Relaxed structures: AlP/GaP on Al0.125Ga0.875P(110)

Each layer is strained to the substrate's lattice, and an alloy is one quasirandom cell.

Bulk AlP, strained in its (110) plane (AlP), relaxed in r2SCAN+rVV10:
{"group": "Imm2", "cell": {"a": 3.846, "b": 3.874, "c": 5.439}, "sites": [["Al", "2b", 0, 0.5, 0.0005], ["P", "2a", 0, 0, 0.2495]]}

Bulk GaP, strained in its (110) plane (GaP), relaxed in r2SCAN+rVV10:
{"group": "Imm2", "cell": {"a": 3.843, "b": 3.846, "c": 5.439}, "sites": [["Ga", "2b", 0, 0.5, 0.25], ["P", "2a", 0, 0, 0.5]]}

A superlattice of the two layers (8 Al, 8 Ga and 16 P atoms), relaxed in r2SCAN:
32
Lattice="3.846 0 0 0 5.439 0 0 0 30.8671" pbc="T T T"
Al 0 0 0.974
P 1.923 4.077 0.975
P 0 1.355 2.909
Al 1.923 2.72 2.908
Al 0 0.001 4.844
P 1.923 4.075 4.844
P 0 1.356 6.78
Al 1.923 2.721 6.779
Al 0 0.002 8.716
P 1.923 4.076 8.715
P 0 1.356 10.651
Al 1.923 2.721 10.651
Al 0 0.001 12.587
P 1.923 4.075 12.586
P 0 1.358 14.52
Al 1.923 2.72 14.521
P 1.923 4.079 16.449
Ga 0 0.002 16.453
P 0 1.362 18.375
Ga 1.923 2.721 18.375
Ga 0 0.001 20.296
P 1.923 4.08 20.298
P 0 1.361 22.219
Ga 1.923 2.721 22.22
Ga 0 0.001 24.142
P 1.923 4.08 24.143
P 0 1.361 26.065
Ga 1.923 2.721 26.066
Ga 0 0.002 27.987
P 1.923 4.082 27.988
P 0 1.359 29.913
Ga 1.923 2.721 29.909
